Relaxed structures from a DFT study of S on Rh's site at the 1/2⟨110⟩ 60° dislocation in Rh (Fm-3m)

They can include metastable forms and reference structures, such as a clean host or a free molecule. Learned potentials proposed many of the starting structures, and made any amorphous part.

The defect in the dipole's cell (Rh629S), relaxed in PBEsol with the first 423 atoms held:
630
Lattice="40.6923 0 -0.6684 1.2043 26.2167 0.6924 0 0 8.0214" pbc="T T T"
Rh 39.639 9.877 -0.299
Rh 21.156 3.115 -0.21
Rh 22.783 5.244 -0.15
Rh 38.204 7.618 -0.202
Rh 35.098 9.699 -0.171
Rh 36.579 11.949 -0.233
Rh 33.828 0.95 -0.06
Rh 30.61 3.037 -0.112
Rh 35.337 3.162 -0.056
Rh 27.461 5.187 -0.125
Rh 32.133 5.243 -0.098
Rh 36.815 5.379 -0.078
Rh 24.398 7.395 -0.107
Rh 29.011 7.377 -0.102
Rh 19.806 7.525 -0.113
Rh 33.62 7.463 -0.122
Rh 38.6 1.124 0.007
Rh 40.088 3.338 0.003
Rh 2.021 7.829 0.24
Rh 0.868 5.543 0.703
Rh 36.815 22.917 0.705
Rh 38.303 25.131 0.701
Rh 2.701 1.299 0.774
Rh 40.088 20.876 0.786
Rh 41.566 23.092 0.764
Rh 7.524 1.367 0.937
Rh 4.237 3.482 0.891
Rh 40.325 14.306 0.942
Rh 38.699 18.637 0.91
Rh 17.13 1.117 1.041
Rh 12.33 1.321 1.006
Rh 9.119 3.534 1.036
Rh 40.47 7.722 1.049
Rh 38.845 12.043 1.031
Rh 37.264 16.377 1.008
Rh 18.78 3.206 1.115
Rh 13.991 3.427 1.091
Rh 5.761 5.64 1.101
Rh 37.373 9.78 1.11
Rh 35.793 14.118 1.095
Rh 31.446 0.884 1.229
Rh 28.246 3.013 1.191
Rh 25.124 5.201 1.198
Rh 29.797 5.202 1.227
Rh 20.435 5.313 1.179
Rh 34.471 5.305 1.249
Rh 15.682 5.508 1.171
Rh 10.679 5.668 1.161
Rh 22.096 7.448 1.227
Rh 26.704 7.371 1.234
Rh 31.317 7.41 1.23
Rh 35.918 7.533 1.186
Rh 17.535 7.624 1.223
Rh 13.092 7.872 1.235
Rh 32.817 9.634 1.207
Rh 34.31 11.87 1.167
Rh 36.211 1.033 1.312
Rh 32.972 3.09 1.255
Rh 37.709 3.246 1.306
Rh 39.172 5.462 1.281
Rh 8.712 7.89 1.279
Rh 19.139 9.757 1.275
Rh 14.644 9.988 1.295
Rh 10.167 10.113 1.344
Rh 16.198 12.118 1.341
Rh 4.257 7.856 1.431
Rh 5.706 10.07 1.444
Rh 7.198 12.293 1.428
Rh 11.697 12.292 1.371
Rh 13.247 14.443 1.402
Rh 8.709 14.504 1.432
Rh 14.805 16.59 1.442
Rh 2.382 25.305 1.436
Rh 2.685 12.212 1.54
Rh 4.172 14.444 1.496
Rh 1.112 16.556 1.548
Rh 5.676 16.668 1.478
Rh 10.244 16.691 1.451
Rh 2.59 18.792 1.498
Rh 7.199 18.879 1.478
Rh 11.812 18.861 1.483
Rh 4.077 21.012 1.474
Rh 13.427 21.012 1.526
Rh 8.749 21.069 1.501
Rh 5.6 23.218 1.488
Rh 7.151 25.407 1.544
Rh 1.209 9.975 1.613
Rh 15.054 23.141 1.586
Rh 10.326 23.24 1.551
Rh 11.919 25.398 1.622
Rh 16.687 25.248 1.658
Rh 35.906 25.035 1.999
Rh 0.304 1.219 2.051
Rh 1.797 3.434 2.077
Rh 37.731 20.793 2.1
Rh 39.194 23.009 2.075
Rh 40.692 25.222 2.07
Rh 5.11 1.342 2.204
Rh 40.986 18.722 2.196
Rh 9.931 1.367 2.315
Rh 6.673 3.512 2.323
Rh 3.327 5.594 2.303
Rh 41.111 12.137 2.288
Rh 39.531 16.474 2.272
Rh 36.434 18.532 2.334
Rh 14.732 1.227 2.363
Rh 16.392 3.313 2.441
Rh 11.568 3.517 2.406
Rh 39.639 9.877 2.374
Rh 36.579 11.949 2.441
Rh 38.059 14.212 2.351
Rh 21.156 3.115 2.464
Rh 22.783 5.244 2.524
Rh 27.461 5.187 2.549
Rh 18.073 5.403 2.511
Rh 13.223 5.612 2.504
Rh 8.193 5.663 2.482
Rh 38.204 7.618 2.472
Rh 35.098 9.699 2.502
Rh 33.828 0.95 2.613
Rh 30.61 3.037 2.562
Rh 35.337 3.162 2.617
Rh 32.133 5.243 2.576
Rh 36.815 5.379 2.596
Rh 24.398 7.395 2.567
Rh 29.011 7.377 2.572
Rh 19.806 7.525 2.561
Rh 33.62 7.463 2.552
Rh 15.296 7.746 2.563
Rh 10.905 7.923 2.589
Rh 16.886 9.868 2.619
Rh 38.6 1.124 2.681
Rh 40.088 3.338 2.677
Rh 6.492 7.859 2.666
Rh 7.936 10.096 2.723
Rh 12.404 10.082 2.652
Rh 13.949 12.223 2.691
Rh 9.446 12.31 2.731
Rh 15.511 14.36 2.73
Rh 4.946 12.263 2.812
Rh 6.442 14.485 2.795
Rh 10.978 14.492 2.751
Rh 3.393 16.621 2.843
Rh 7.96 16.694 2.798
Rh 12.528 16.655 2.783
Rh 4.893 18.845 2.82
Rh 14.114 18.809 2.823
Rh 9.506 18.885 2.816
Rh 1.739 20.95 2.801
Rh 6.413 21.054 2.822
Rh 3.238 23.165 2.794
Rh 4.764 25.371 2.82
Rh 2.021 7.829 2.913
Rh 3.464 10.04 2.855
Rh 1.901 14.385 2.884
Rh 11.086 21.055 2.852
Rh 7.963 23.243 2.859
Rh 12.687 23.206 2.908
Rh 9.538 25.418 2.928
Rh 14.3 25.339 2.979
Rh 2.701 1.299 3.447
Rh 0.868 5.543 3.376
Rh 36.815 22.917 3.379
Rh 41.566 23.092 3.438
Rh 38.303 25.131 3.375
Rh 40.088 20.876 3.459
Rh 7.524 1.367 3.611
Rh 4.237 3.482 3.565
Rh 40.325 14.306 3.616
Rh 38.699 18.637 3.584
Rh 17.13 1.117 3.714
Rh 12.33 1.321 3.679
Rh 9.119 3.534 3.71
Rh 40.47 7.722 3.722
Rh 38.845 12.043 3.705
Rh 37.264 16.377 3.682
Rh 18.78 3.206 3.788
Rh 13.991 3.427 3.765
Rh 15.682 5.508 3.845
Rh 5.761 5.64 3.775
Rh 10.679 5.668 3.835
Rh 37.373 9.78 3.784
Rh 34.31 11.87 3.84
Rh 35.793 14.118 3.769
Rh 31.446 0.884 3.903
Rh 28.247 3.013 3.864
Rh 32.972 3.09 3.929
Rh 25.124 5.201 3.871
Rh 29.797 5.202 3.901
Rh 20.435 5.313 3.852
Rh 34.471 5.305 3.923
Rh 22.096 7.448 3.901
Rh 26.704 7.371 3.908
Rh 31.317 7.41 3.904
Rh 35.918 7.533 3.86
Rh 17.535 7.624 3.897
Rh 13.092 7.872 3.909
Rh 32.817 9.634 3.881
Rh 19.139 9.757 3.949
Rh 36.211 1.033 3.985
Rh 37.709 3.246 3.98
Rh 39.172 5.462 3.955
Rh 8.712 7.89 3.953
Rh 14.644 9.988 3.969
Rh 10.167 10.113 4.018
Rh 16.198 12.118 4.015
Rh 11.697 12.292 4.044
Rh 4.257 7.856 4.105
Rh 5.706 10.07 4.117
Rh 7.198 12.293 4.102
Rh 13.247 14.443 4.076
Rh 8.709 14.504 4.106
Rh 14.805 16.59 4.116
Rh 10.244 16.691 4.125
Rh 4.077 21.012 4.148
Rh 2.382 25.305 4.11
Rh 2.685 12.212 4.213
Rh 4.172 14.444 4.17
Rh 1.112 16.556 4.222
Rh 5.676 16.668 4.152
Rh 2.59 18.792 4.172
Rh 7.199 18.879 4.152
Rh 11.812 18.861 4.156
Rh 13.427 21.012 4.2
Rh 8.749 21.069 4.175
Rh 5.6 23.218 4.161
Rh 10.326 23.24 4.225
Rh 7.151 25.407 4.217
Rh 1.209 9.975 4.286
Rh 15.054 23.141 4.26
Rh 16.687 25.248 4.332
Rh 11.919 25.398 4.295
Rh 0.304 1.219 4.725
Rh 39.194 23.009 4.749
Rh 35.906 25.035 4.672
Rh 40.692 25.222 4.744
Rh 1.797 3.434 4.751
Rh 37.731 20.793 4.774
Rh 5.11 1.342 4.877
Rh 39.531 16.474 4.946
Rh 40.986 18.722 4.87
Rh 14.732 1.227 5.036
Rh 9.931 1.367 4.989
Rh 6.672 3.512 4.996
Rh 3.327 5.594 4.977
Rh 39.639 9.877 5.048
Rh 41.111 12.137 4.962
Rh 38.059 14.212 5.025
Rh 36.434 18.532 5.008
Rh 21.156 3.115 5.138
Rh 16.392 3.313 5.115
Rh 11.568 3.517 5.079
Rh 38.204 7.618 5.146
Rh 36.579 11.949 5.114
Rh 30.61 3.037 5.236
Rh 22.783 5.244 5.198
Rh 27.461 5.187 5.223
Rh 32.133 5.243 5.25
Rh 18.073 5.403 5.184
Rh 13.223 5.612 5.177
Rh 8.193 5.663 5.156
Rh 24.398 7.395 5.241
Rh 29.011 7.377 5.246
Rh 19.806 7.525 5.234
Rh 33.62 7.463 5.226
Rh 15.296 7.746 5.237
Rh 35.098 9.699 5.176
Rh 33.828 0.95 5.287
Rh 35.337 3.162 5.291
Rh 40.088 3.338 5.35
Rh 36.815 5.379 5.27
Rh 6.492 7.859 5.34
Rh 10.905 7.923 5.263
Rh 16.886 9.868 5.293
Rh 12.404 10.082 5.325
Rh 38.6 1.124 5.354
Rh 7.936 10.096 5.397
Rh 13.949 12.223 5.365
Rh 9.446 12.31 5.404
Rh 15.511 14.36 5.403
Rh 10.978 14.492 5.425
Rh 3.464 10.04 5.529
Rh 4.946 12.263 5.486
Rh 6.442 14.485 5.469
Rh 3.393 16.621 5.517
Rh 7.96 16.694 5.472
Rh 12.528 16.655 5.456
Rh 4.893 18.845 5.494
Rh 14.114 18.809 5.497
Rh 9.506 18.885 5.49
Rh 1.739 20.95 5.475
Rh 6.413 21.054 5.496
Rh 11.086 21.055 5.526
Rh 3.238 23.165 5.468
Rh 7.963 23.243 5.533
Rh 4.764 25.371 5.494
Rh 2.021 7.829 5.587
Rh 1.901 14.385 5.557
Rh 12.687 23.206 5.582
Rh 9.538 25.418 5.602
Rh 14.3 25.339 5.653
Rh 0.868 5.543 6.05
Rh 38.303 25.131 6.049
Rh 2.701 1.299 6.121
Rh 40.088 20.876 6.133
Rh 36.815 22.917 6.052
Rh 41.566 23.092 6.112
Rh 4.237 3.482 6.239
Rh 7.524 1.367 6.284
Rh 40.325 14.306 6.29
Rh 38.699 18.637 6.258
Rh 17.13 1.117 6.388
Rh 12.33 1.321 6.353
Rh 13.991 3.427 6.438
Rh 9.119 3.534 6.383
Rh 5.761 5.64 6.449
Rh 40.47 7.722 6.396
Rh 38.845 12.043 6.378
Rh 35.793 14.118 6.442
Rh 37.264 16.377 6.356
Rh 28.247 3.013 6.538
Rh 18.78 3.206 6.462
Rh 25.124 5.201 6.545
Rh 20.435 5.313 6.526
Rh 15.682 5.508 6.518
Rh 10.679 5.668 6.509
Rh 35.918 7.533 6.533
Rh 37.373 9.78 6.457
Rh 34.31 11.87 6.514
Rh 31.446 0.884 6.576
Rh 32.972 3.09 6.603
Rh 29.797 5.202 6.575
Rh 34.471 5.305 6.596
Rh 39.172 5.462 6.629
Rh 22.096 7.448 6.574
Rh 26.704 7.371 6.581
Rh 31.317 7.41 6.577
Rh 17.535 7.624 6.571
Rh 8.712 7.89 6.627
Rh 13.092 7.872 6.583
Rh 32.817 9.634 6.554
Rh 19.139 9.757 6.622
Rh 14.644 9.988 6.643
Rh 36.211 1.033 6.659
Rh 37.709 3.246 6.654
Rh 10.167 10.113 6.691
Rh 16.198 12.118 6.689
Rh 11.697 12.292 6.718
Rh 4.257 7.856 6.778
Rh 5.706 10.071 6.791
Rh 7.198 12.293 6.775
Rh 4.172 14.444 6.843
Rh 13.247 14.443 6.75
Rh 8.709 14.504 6.78
Rh 14.805 16.59 6.79
Rh 5.676 16.668 6.826
Rh 10.244 16.691 6.799
Rh 2.59 18.792 6.846
Rh 7.199 18.879 6.826
Rh 11.812 18.861 6.83
Rh 4.077 21.012 6.821
Rh 8.749 21.069 6.848
Rh 5.6 23.218 6.835
Rh 2.382 25.305 6.784
Rh 2.685 12.212 6.887
Rh 1.112 16.556 6.895
Rh 13.427 21.012 6.874
Rh 15.054 23.141 6.934
Rh 10.326 23.24 6.898
Rh 7.151 25.407 6.891
Rh 1.209 9.975 6.96
Rh 16.687 25.248 7.006
Rh 11.919 25.398 6.969
Rh 35.906 25.035 7.346
Rh 0.304 1.219 7.398
Rh 1.797 3.434 7.424
Rh 37.731 20.793 7.447
Rh 39.194 23.009 7.422
Rh 40.692 25.222 7.417
Rh 40.986 18.722 7.544
Rh 5.11 1.342 7.551
Rh 41.111 12.137 7.635
Rh 39.531 16.474 7.62
Rh 14.732 1.227 7.71
Rh 9.931 1.367 7.662
Rh 6.672 3.512 7.67
Rh 3.327 5.594 7.651
Rh 38.059 14.212 7.698
Rh 36.434 18.532 7.681
Rh 16.392 3.313 7.788
Rh 11.568 3.517 7.753
Rh 8.193 5.663 7.829
Rh 18.073 5.403 7.858
Rh 13.223 5.612 7.851
Rh 15.296 7.746 7.911
Rh 10.905 7.924 7.936
Rh 6.492 7.859 8.014
Rh 16.886 9.868 7.967
Rh 12.404 10.082 7.999
Rh 13.949 12.223 8.038
Rh 7.936 10.096 8.07
Rh 9.446 12.31 8.078
Rh 15.511 14.36 8.078
Rh 6.442 14.485 8.143
Rh 10.978 14.492 8.1
Rh 7.96 16.694 8.146
Rh 12.528 16.655 8.131
Rh 1.739 20.95 8.149
Rh 3.238 23.165 8.142
Rh 3.464 10.04 8.202
Rh 4.946 12.263 8.16
Rh 1.901 14.385 8.232
Rh 3.393 16.621 8.191
Rh 4.893 18.845 8.168
Rh 14.114 18.809 8.171
Rh 9.506 18.885 8.164
Rh 6.413 21.054 8.171
Rh 11.086 21.055 8.2
Rh 7.963 23.243 8.207
Rh 4.764 25.371 8.168
Rh 12.687 23.206 8.256
Rh 14.3 25.339 8.327
Rh 9.538 25.418 8.276
Rh 19.521 1.012 -0.28
Rh 29.06 0.85 -0.165
Rh 24.289 0.858 -0.239
Rh 25.885 3.015 -0.174
Rh 33.527 14.043 -0.166
Rh 25.967 9.558 -0.078
Rh 30.535 9.586 -0.104
Rh 21.403 9.665 -0.068
Rh 27.504 11.737 -0.063
Rh 32.039 11.811 -0.122
Rh 29.014 13.957 -0.061
Rh 22.961 11.802 -0.028
Rh 24.514 13.944 -0.001
Rh 25.537 20.645 0.316
Rh 30.448 20.616 0.281
Rh 27.112 22.736 0.347
Rh 22.212 22.837 0.293
Rh 23.875 24.938 0.385
Rh 28.693 24.895 0.447
Rh 31.975 22.773 0.494
Rh 33.51 24.956 0.604
Rh 35.339 20.71 0.677
Rh 26.672 0.837 1.126
Rh 21.91 0.916 1.079
Rh 23.523 3.05 1.144
Rh 34.181 18.427 1.137
Rh 29.771 11.768 1.25
Rh 31.266 13.992 1.231
Rh 32.742 16.216 1.19
Rh 23.682 9.596 1.265
Rh 28.252 9.559 1.251
Rh 25.232 11.748 1.293
Rh 20.7 11.896 1.32
Rh 26.768 13.927 1.306
Rh 28.265 16.156 1.311
Rh 22.262 14.03 1.355
Rh 17.768 14.259 1.383
Rh 23.817 16.151 1.389
Rh 19.338 16.394 1.428
Rh 29.694 18.392 1.352
Rh 25.32 18.304 1.518
Rh 20.959 18.518 1.47
Rh 16.422 18.731 1.49
Rh 18.13 20.852 1.544
Rh 28.022 20.59 1.581
Rh 22.952 20.651 1.561
Rh 19.809 22.947 1.612
Rh 29.537 22.745 1.739
Rh 24.622 22.761 1.683
Rh 26.281 24.889 1.746
Rh 21.471 25.035 1.693
Rh 32.878 20.658 1.759
Rh 31.099 24.912 1.852
Rh 34.41 22.82 1.976
Rh 24.291 0.858 2.436
Rh 19.52 1.013 2.394
Rh 34.999 16.281 2.436
Rh 29.058 0.847 2.509
Rh 25.885 3.016 2.501
Rh 33.526 14.043 2.508
Rh 25.968 9.558 2.596
Rh 30.536 9.586 2.569
Rh 21.404 9.665 2.606
Rh 22.962 11.806 2.645
Rh 27.5 11.756 2.611
Rh 32.04 11.811 2.551
Rh 29.016 13.961 2.613
Rh 30.499 16.184 2.594
Rh 31.924 18.4 2.621
Rh 18.446 12.004 2.666
Rh 24.516 13.946 2.673
Rh 20.017 14.144 2.708
Rh 26.059 16.106 2.692
Rh 21.577 16.276 2.753
Rh 17.081 16.503 2.775
Rh 27.513 18.348 2.759
Rh 23.137 18.387 2.82
Rh 18.718 18.635 2.833
Rh 25.5 20.583 2.945
Rh 20.515 20.75 2.88
Rh 15.77 20.941 2.872
Rh 17.426 23.05 2.937
Rh 30.436 20.612 2.954
Rh 27.078 22.714 3.027
Rh 22.211 22.839 2.965
Rh 19.077 25.142 3.01
Rh 23.876 24.938 3.064
Rh 28.682 24.885 3.121
Rh 31.969 22.77 3.167
Rh 33.506 24.954 3.278
Rh 35.343 20.711 3.35
Rh 26.67 0.835 3.8
Rh 21.91 0.92 3.751
Rh 23.523 3.05 3.818
Rh 34.18 18.428 3.806
Rh 23.682 9.595 3.939
Rh 28.252 9.558 3.921
Rh 29.77 11.768 3.922
Rh 31.265 13.992 3.906
Rh 32.741 16.216 3.862
Rh 25.232 11.749 3.968
Rh 20.699 11.896 3.991
Rh 26.77 13.919 3.982
Rh 22.262 14.029 4.03
Rh 28.276 16.15 3.991
Rh 17.768 14.259 4.057
Rh 23.817 16.154 4.065
Rh 19.339 16.395 4.106
Rh 25.337 18.247 4.068
Rh 29.699 18.397 4.068
Rh 20.97 18.526 4.184
Rh 16.419 18.731 4.161
Rh 22.919 20.646 4.216
Rh 28.005 20.585 4.247
Rh 18.134 20.853 4.215
Rh 19.812 22.949 4.285
Rh 32.885 20.662 4.432
Rh 24.631 22.722 4.352
Rh 29.527 22.737 4.411
Rh 26.275 24.88 4.42
Rh 21.472 25.037 4.364
Rh 31.094 24.91 4.526
Rh 34.414 22.821 4.649
Rh 24.289 0.856 5.108
Rh 19.522 1.012 5.068
Rh 34.999 16.282 5.109
Rh 29.053 0.844 5.181
Rh 25.885 3.015 5.174
Rh 30.535 9.586 5.243
Rh 32.039 11.811 5.225
Rh 33.526 14.043 5.181
Rh 25.967 9.559 5.27
Rh 21.403 9.665 5.281
Rh 27.504 11.739 5.288
Rh 22.962 11.803 5.316
Rh 18.448 12.006 5.341
Rh 24.515 13.946 5.346
Rh 29.015 13.956 5.289
Rh 30.501 16.182 5.272
Rh 31.946 18.397 5.291
Rh 20.017 14.147 5.381
Rh 26.045 16.109 5.361
Rh 21.59 16.284 5.432
Rh 17.08 16.502 5.449
Rh 27.431 18.362 5.449
Rh 23.269 18.396 5.511
Rh 18.696 18.635 5.504
Rh 15.774 20.941 5.546
Rh 25.447 20.474 5.6
Rh 30.447 20.612 5.628
Rh 20.503 20.755 5.556
Rh 22.215 22.843 5.636
Rh 17.427 23.051 5.611
Rh 27.057 22.697 5.7
Rh 23.877 24.934 5.732
Rh 19.077 25.142 5.684
Rh 31.974 22.772 5.839
Rh 28.675 24.878 5.793
Rh 35.342 20.711 6.024
Rh 33.509 24.955 5.951
Rh 21.909 0.919 6.425
Rh 26.669 0.836 6.473
Rh 23.523 3.05 6.492
Rh 32.743 16.215 6.538
Rh 34.184 18.427 6.484
Rh 23.682 9.596 6.613
Rh 28.253 9.555 6.597
Rh 25.232 11.753 6.642
Rh 29.771 11.767 6.598
Rh 31.266 13.991 6.58
Rh 20.704 11.905 6.666
Rh 26.766 13.924 6.657
Rh 22.261 14.023 6.703
Rh 17.767 14.259 6.731
Rh 23.824 16.124 6.731
Rh 28.26 16.15 6.657
Rh 29.697 18.392 6.722
Rh 19.342 16.396 6.776
Rh 20.967 18.522 6.831
Rh 16.414 18.731 6.837
Rh 28.044 20.601 6.927
Rh 22.866 20.657 6.901
Rh 18.129 20.854 6.891
Rh 24.625 22.745 7.019
Rh 19.811 22.95 6.959
Rh 21.472 25.036 7.04
S 25.295 18.758 7.114
Rh 32.884 20.661 7.106
Rh 29.547 22.749 7.085
Rh 26.276 24.887 7.093
Rh 31.103 24.914 7.199
Rh 34.413 22.821 7.323
Rh 35 16.281 7.784
Rh 30.497 16.183 7.944
Rh 18.448 12.005 8.013
Rh 26.032 16.105 8.022
Rh 31.942 18.397 7.961
Rh 20.016 14.144 8.055
Rh 21.583 16.272 8.098
Rh 17.08 16.502 8.122
Rh 27.426 18.34 8.05
Rh 23.213 18.375 8.122
Rh 18.7 18.636 8.173
Rh 20.505 20.753 8.233
Rh 15.772 20.941 8.22
Rh 17.427 23.05 8.286
Rh 19.077 25.142 8.359
